Relaxed surfaces of Ag2CdSnTe4 (I-42m)

Miller indices refer to the conventional cell with roughly a = 6.4 Å, c = 12.9 Å. A slab's termination, or an adsorbate's site, needn't be the most stable one. Unless it was free, the lattice is the bulk crystal's, which may come from another functional.

A (001) slab (4 Ag, 2 Cd, 2 Sn and 8 Te atoms), relaxed in r2SCAN+rVV10 with the first 8 atoms held:
16
Lattice="6.4148 0 0 0 6.4148 0 0 0 25.7757" pbc="T T F"
Sn 0 0 10.436
Cd 3.207 3.207 10.436
Te 4.838 1.577 12.103
Te 1.577 4.838 12.103
Ag 3.207 0 13.673
Ag 0 3.207 13.673
Te 1.631 1.631 15.242
Te 4.784 4.784 15.242
Ag 3.207 0 7.424
Ag 0 3.207 7.424
Te 1.654 1.654 8.633
Te 4.761 4.761 8.633
Cd 0 0 17.007
Sn 3.207 3.207 16.959
Te 4.762 1.653 18.589
Te 1.653 4.762 18.589
